Relaxed point defects in NbSnIr (F-43m)

Each is one defect in a periodic cell, named by the atoms that it adds and removes. Nearby atoms may have rearranged, and its site needn't be the most stable one. Unless it was free, the lattice is the bulk crystal's, which may come from another functional.

One interstitial Nb atom (Ir36Nb37Sn36, charge +4, atomic moments summing to 0.9 μB), loosely relaxed in r2SCAN:
109
Lattice="0 -6.2023 12.4046 12.4046 0 6.2023 -6.2023 12.4046 0" pbc="T T T"
Sn -3.099 6.205 0.023
Ir 1.543 1.561 1.559
Ir -1.541 4.657 1.555
Sn -0.006 0.005 3.091
Nb 3.109 0.007 3.099
Sn 6.199 -0.001 3.101
Nb 0 3.098 3.079
Sn 3.107 3.105 3.095
Nb -3.097 6.208 3.106
Sn -0.007 6.213 3.109
Sn -3.096 9.302 3.115
Nb 0 9.308 3.108
Ir 1.577 4.682 4.628
Ir 4.653 7.762 4.65
Ir 1.557 -1.551 4.653
Ir -1.552 1.554 4.695
Ir 4.655 1.565 4.653
Ir -1.548 7.758 4.667
Ir 1.548 10.859 4.652
Nb 0.071 -0.067 6.144
Sn 0.075 3.187 6.124
Sn 3.128 0.009 6.203
Nb 6.214 0 6.199
Sn 9.306 0 6.193
Nb 12.4 0.001 6.208
Nb 3.134 3.097 6.208
Sn 6.218 3.097 6.203
Nb 9.313 3.094 6.205
Sn -3.103 6.226 6.213
Nb -0.003 6.233 6.211
Sn 3.108 6.21 6.207
Nb 6.201 6.209 6.208
Nb -3.093 9.304 6.213
Sn 0 9.319 6.205
Nb 3.098 9.306 6.201
Sn 6.193 9.304 6.212
Ir 1.524 1.548 7.748
Ir 4.659 4.646 7.745
Ir 1.543 7.753 7.746
Ir 4.65 -1.538 7.756
Nb -1.527 1.566 7.768
Ir 7.767 1.553 7.753
Ir -1.559 4.625 7.754
Ir -4.656 7.756 7.768
Ir 7.758 7.762 7.758
Ir 4.645 10.861 7.761
Nb -0.004 -3.128 9.305
Sn 3.105 -3.094 9.301
Nb 3.13 0.005 9.3
Sn 6.21 0.005 9.294
Nb 9.304 -0.005 9.285
Sn 3.118 3.099 9.301
Nb 6.207 3.098 9.298
Sn 9.312 3.1 9.291
Nb -3.099 6.227 9.309
Sn -0.007 6.219 9.301
Nb 3.106 6.205 9.301
Sn 6.198 6.207 9.3
Nb -0.004 9.298 9.298
Sn 3.1 9.294 9.294
Nb 6.199 9.3 9.304
Sn 0.076 -0.084 9.38
Sn -3.192 3.179 9.377
Nb 0.07 3.171 9.364
Ir 7.725 -1.58 10.824
Ir -1.561 1.545 10.815
Ir 1.575 -1.57 10.883
Ir 4.654 1.545 10.85
Ir -4.68 4.681 10.887
Ir 1.565 4.667 10.867
Ir 7.747 4.66 10.852
Ir -1.561 7.75 10.85
Ir 4.65 7.754 10.857
Sn 9.226 -0.08 12.333
Nb 9.232 3.167 12.348
Sn -0.005 -3.105 12.403
Nb 3.103 -3.104 12.41
Sn 6.191 -3.109 12.402
Nb 9.297 -3.126 12.399
Nb -0.004 0.005 12.432
Sn 3.098 0.008 12.411
Nb 6.184 -0.007 12.4
Nb -3.098 3.099 12.432
Sn -0.011 3.099 12.414
Nb 3.1 3.099 12.412
Sn 6.18 3.093 12.409
Sn -3.103 6.211 12.416
Nb -0.005 6.204 12.411
Sn 3.105 6.202 12.414
Nb 6.194 6.202 12.411
Sn 6.196 9.286 12.413
Ir 4.655 -1.544 13.948
Ir 7.748 -4.65 13.952
Ir 10.85 -1.519 13.958
Ir 7.782 1.549 13.955
Ir 1.538 1.551 13.952
Ir -1.561 4.65 13.958
Ir 4.648 4.644 13.961
Nb 6.199 -3.107 15.496
Sn 9.305 -3.124 15.497
Nb 3.101 0.003 15.504
Sn 6.178 0.004 15.501
Sn 3.086 3.099 15.507
Nb 6.173 3.096 15.51
Nb 3.095 6.195 15.508
Sn 6.191 6.196 15.503
Nb 9.231 -0.069 15.565
Ir 10.857 -4.646 17.051
Ir 7.753 -1.549 17.057

One interstitial Sn atom (Ir36Nb36Sn37, charge +4), relaxed in r2SCAN:
109
Lattice="0 -6.2023 12.4046 12.4046 0 6.2023 -6.2023 12.4046 0" pbc="T T T"
Ir -1.494 4.654 1.55
Ir 1.552 1.606 1.553
Sn 0.001 -0.01 3.098
Nb 3.108 -0.025 3.112
Nb -3.123 6.21 3.109
Sn -3.116 9.307 3.101
Nb -0.007 9.322 3.111
Nb -0.074 3.022 3.182
Sn 3.213 2.99 3.216
Sn -0.11 6.312 3.219
Nb 3.181 6.276 3.18
Ir 1.55 -1.537 4.648
Ir 1.553 4.654 4.606
Ir 1.545 10.836 4.647
Ir -1.558 1.541 4.668
Ir 4.701 1.504 4.701
Ir -1.6 7.804 4.703
Ir 4.666 7.764 4.665
Nb 0.002 -0.008 6.211
Sn 3.099 -0.008 6.209
Nb 6.219 -0.016 6.219
Sn 9.293 -0.017 6.201
Nb -3.102 3.104 6.208
Sn 0.006 3.103 6.217
Nb 3.112 3.095 6.23
Sn 6.208 3.103 6.212
Nb 9.286 3.089 6.195
Sn -3.116 6.204 6.218
Nb -0.006 6.21 6.231
Sn 3.097 6.202 6.214
Nb 6.21 6.2 6.21
Sn 9.292 6.196 6.202
Nb -3.115 9.315 6.222
Sn -0.002 9.313 6.221
Nb 3.102 9.304 6.213
Sn 6.21 9.3 6.213
Nb 6.195 12.377 6.197
Ir 7.772 1.558 7.748
Ir 4.649 4.656 7.744
Ir 4.646 -1.543 7.773
Ir 1.561 1.555 7.757
Ir -1.544 4.66 7.751
Ir 7.759 7.746 7.758
Ir -4.664 7.763 7.764
Ir 1.549 7.751 7.753
Ir 4.656 10.858 7.752
Nb -0.007 -3.111 9.279
Sn 3.097 -3.1 9.3
Sn 0.005 0.001 9.293
Nb 3.112 0.007 9.285
Sn 6.219 0.002 9.295
Nb 9.304 -0.009 9.304
Sn -3.111 3.112 9.295
Nb 0.002 3.108 9.301
Sn 3.101 3.116 9.302
Nb 6.222 3.116 9.293
Sn 9.299 3.106 9.303
Nb -3.103 6.197 9.301
Sn 0.01 6.196 9.308
Nb 3.106 6.205 9.307
Sn 6.192 6.205 9.303
Nb 0.011 9.303 9.305
Sn 3.1 9.305 9.303
Nb 6.199 9.301 9.307
Ir -1.564 1.567 10.841
Ir 4.704 1.603 10.808
Ir 7.764 4.668 10.846
Ir -1.536 7.742 10.848
Ir 1.551 -1.546 10.905
Ir 7.752 -1.545 10.859
Ir 1.556 4.649 10.866
Ir -4.656 4.659 10.862
Ir 4.65 7.758 10.851
Sn -0.109 -3.212 12.289
Nb 3.18 -3.178 12.33
Nb -0.076 0.078 12.326
Sn 3.215 0.111 12.296
Sn 6.215 -3.096 12.407
Nb 9.308 -3.105 12.402
Nb 6.231 0.007 12.398
Sn 9.306 -0.009 12.413
Nb -3.107 3.104 12.405
Sn -0.001 3.113 12.41
Nb 3.111 3.125 12.398
Sn 6.219 3.117 12.403
Sn -3.102 6.192 12.411
Nb 0.01 6.195 12.407
Sn 3.101 6.214 12.403
Nb 6.2 6.206 12.402
Sn 6.201 9.305 12.394
Ir 4.645 4.644 13.943
Ir 7.744 -4.646 13.954
Sn 1.55 -1.552 13.958
Ir 10.864 -1.552 13.96
Ir 4.604 -1.549 13.958
Ir 1.548 1.498 13.956
Ir 7.75 1.548 13.952
Ir -1.552 4.652 13.965
Nb 6.229 -3.111 15.513
Sn 9.3 -3.1 15.492
Sn 6.216 -0.005 15.506
Nb 9.301 -0.001 15.5
Sn 3.1 3.106 15.502
Nb 6.208 3.105 15.504
Sn 0.009 6.197 15.505
Nb 3.09 6.185 15.491
Sn 6.2 6.188 15.491
Ir 10.805 -4.702 17.007
Ir 7.756 -1.559 17.055

One Nb vacancy (Ir36Nb35Sn36, charge -5), relaxed in r2SCAN:
107
Lattice="0 -6.2023 12.4046 12.4046 0 6.2023 -6.2023 12.4046 0" pbc="T T T"
Ir -1.528 4.658 1.53
Ir 1.677 1.682 1.676
Sn 0.006 -0.004 2.918
Nb 3.098 0.02 3.095
Sn 6.194 0.007 3.106
Nb 0.029 3.098 3.088
Nb -3.097 6.202 3.083
Sn 0.004 6.204 3.101
Nb 3.116 6.239 3.121
Sn -3.113 9.314 3.09
Nb -0.002 9.321 3.104
Sn 3.162 3.173 3.166
Ir -1.526 1.535 4.632
Ir -1.556 7.76 4.647
Ir 1.538 -1.536 4.65
Ir 4.68 1.578 4.68
Ir 1.569 4.689 4.678
Ir 4.669 7.775 4.675
Ir 1.545 10.877 4.673
Nb 0.009 -0.006 6.156
Sn 3.117 -0.001 6.191
Nb 6.233 0.001 6.207
Sn 9.476 0.002 6.202
Nb -3.082 3.088 6.163
Sn 0.021 3.089 6.178
Nb 3.119 3.111 6.22
Sn 6.226 3.132 6.213
Nb 9.318 3.1 6.179
Sn -3.103 6.198 6.201
Nb -0.002 6.204 6.199
Sn 3.114 6.226 6.225
Nb 6.208 6.246 6.21
Nb -3.12 9.299 6.2
Sn -0.002 9.304 6.207
Nb 3.105 9.316 6.229
Sn 6.206 9.481 6.209
Ir 1.569 1.549 7.747
Ir 7.756 1.539 7.736
Ir -1.526 4.633 7.718
Ir -4.673 7.733 7.748
Ir 7.74 7.755 7.741
Ir 4.638 -1.562 7.763
Ir 4.655 4.659 7.772
Ir 1.515 7.729 7.773
Ir 4.524 10.727 7.88
Sn -3.037 3.04 9.232
Nb -0.022 -3.115 9.304
Sn 3.075 -3.121 9.312
Sn 0.009 -0.023 9.273
Nb 3.096 -0.017 9.308
Sn 6.202 -0.003 9.297
Nb 9.309 -0.022 9.287
Nb 0.017 3.084 9.292
Sn 3.107 3.094 9.31
Nb 6.22 3.095 9.299
Sn 9.323 3.092 9.278
Nb -3.115 6.175 9.306
Sn -0.026 6.18 9.315
Nb 3.091 6.183 9.32
Sn 6.204 6.213 9.32
Nb -0.039 9.283 9.315
Nb 6.181 9.308 9.3
Sn 3.029 9.238 9.363
Ir -4.526 4.523 10.726
Ir -1.523 1.524 10.829
Ir 7.766 4.642 10.841
Ir 1.535 -1.55 10.866
Ir 7.713 -1.564 10.867
Ir 4.651 1.553 10.853
Ir 1.544 4.635 10.857
Ir -1.571 7.73 10.871
Ir 4.627 7.726 10.882
Sn 0 -3.274 12.401
Nb 3.085 -3.108 12.427
Sn 6.161 -3.101 12.408
Nb 9.285 -3.108 12.401
Sn -3.095 0.007 12.397
Nb 0.007 -0.033 12.403
Sn 3.095 0 12.407
Nb 6.197 0.004 12.4
Sn 9.302 -0.005 12.364
Nb -3.107 3.103 12.382
Sn -0.012 3.083 12.406
Nb 3.106 3.105 12.421
Sn 6.205 3.107 12.405
Sn -3.285 6.195 12.408
Nb -0.045 6.194 12.409
Sn 3.069 6.192 12.427
Nb 6.201 6.195 12.435
Sn 6.194 9.297 12.398
Ir 7.716 -4.636 13.941
Ir 10.84 -1.535 13.918
Ir 7.768 1.538 13.915
Ir -1.553 4.666 13.942
Ir 4.667 -1.509 13.969
Ir 1.561 1.565 13.968
Ir 4.664 4.669 13.957
Sn 9.241 -3.04 15.443
Nb 6.201 -3.084 15.512
Sn 6.207 0.04 15.506
Nb 9.31 0.001 15.487
Sn 3.109 3.126 15.525
Nb 6.225 3.116 15.512
Nb 3.103 6.223 15.519
Sn 6.199 6.201 15.679
Ir 10.73 -4.524 16.931
Ir 7.741 -1.512 17.042

One Nb vacancy (Ir36Nb35Sn36, charge -4, atomic moments summing to 0.8 μB), loosely relaxed in r2SCAN:
107
Lattice="0 -6.2023 12.4046 12.4046 0 6.2023 -6.2023 12.4046 0" pbc="T T T"
Ir -1.533 4.653 1.535
Ir 1.64 1.627 1.62
Sn -0.003 -0.01 2.961
Nb 3.099 -0.004 3.097
Sn 6.198 0.005 3.106
Nb 0.011 3.088 3.081
Sn 3.134 3.141 3.135
Nb -3.1 6.198 3.087
Sn 0.001 6.2 3.099
Nb 3.111 6.229 3.116
Sn -3.112 9.302 3.097
Nb 0.005 9.315 3.111
Ir -1.532 1.542 4.634
Ir -1.553 7.754 4.649
Ir 1.542 -1.54 4.651
Ir 4.662 1.569 4.663
Ir 1.564 4.67 4.662
Ir 4.667 7.773 4.672
Ir 1.548 10.877 4.675
Nb 0.005 -0.005 6.164
Sn 3.112 -0.002 6.194
Nb 6.231 0.002 6.204
Sn 9.477 0.003 6.204
Nb -3.09 3.092 6.174
Sn 0.013 3.091 6.182
Nb 3.111 3.104 6.21
Sn 6.214 3.123 6.206
Nb 9.308 3.097 6.178
Sn -3.105 6.198 6.199
Nb 0.001 6.2 6.196
Sn 3.107 6.22 6.215
Nb 6.203 6.24 6.21
Nb -3.115 9.297 6.201
Sn -0.001 9.304 6.206
Nb 3.107 9.319 6.233
Sn 6.204 9.464 6.213
Ir 7.752 1.539 7.733
Ir 1.562 1.551 7.748
Ir -1.534 4.638 7.726
Ir -4.669 7.736 7.748
Ir 7.742 7.751 7.744
Ir 4.641 -1.557 7.759
Ir 4.649 4.655 7.765
Ir 1.518 7.729 7.768
Ir 4.53 10.733 7.883
Nb -0.021 -3.112 9.302
Sn 3.078 -3.111 9.302
Sn 0.003 -0.017 9.28
Nb 3.097 -0.012 9.306
Sn 6.199 0 9.297
Nb 9.303 -0.021 9.287
Sn -3.052 3.059 9.253
Nb 0.011 3.087 9.296
Sn 3.104 3.094 9.309
Nb 6.215 3.094 9.297
Sn 9.312 3.091 9.28
Nb -3.111 6.19 9.302
Sn -0.02 6.181 9.313
Nb 3.093 6.183 9.317
Sn 6.2 6.208 9.317
Nb -0.031 9.29 9.308
Nb 6.183 9.304 9.301
Sn 3.032 9.24 9.363
Ir -1.533 1.532 10.837
Ir -4.535 4.558 10.764
Ir 7.761 4.642 10.844
Ir 7.715 -1.56 10.867
Ir 1.538 -1.548 10.862
Ir 4.65 1.554 10.855
Ir 1.546 4.637 10.859
Ir -1.567 7.741 10.859
Ir 4.629 7.726 10.881
Sn -0.007 -3.235 12.395
Nb 3.088 -3.106 12.403
Sn 6.167 -3.101 12.406
Nb 9.287 -3.106 12.403
Sn -3.1 0 12.398
Nb 0.004 -0.028 12.404
Sn 3.092 0.002 12.406
Nb 6.195 0.004 12.403
Sn 9.297 0 12.371
Nb -3.104 3.097 12.399
Sn -0.008 3.085 12.408
Nb 3.107 3.105 12.422
Sn 6.202 3.108 12.408
Sn -3.2 6.194 12.407
Nb -0.03 6.193 12.409
Sn 3.077 6.192 12.429
Nb 6.201 6.196 12.434
Sn 6.193 9.299 12.399
Ir 7.717 -4.639 13.941
Ir 10.838 -1.531 13.922
Ir 7.763 1.546 13.928
Ir 4.652 -1.525 13.962
Ir 1.559 1.562 13.969
Ir -1.551 4.655 13.953
Ir 4.666 4.666 13.965
Sn 9.24 -3.039 15.445
Nb 6.192 -3.09 15.508
Sn 6.199 0.033 15.502
Nb 9.304 0.006 15.493
Sn 3.107 3.124 15.526
Nb 6.222 3.125 15.525
Nb 3.105 6.228 15.524
Sn 6.199 6.206 15.665
Ir 10.735 -4.52 16.937
Ir 7.733 -1.516 17.041
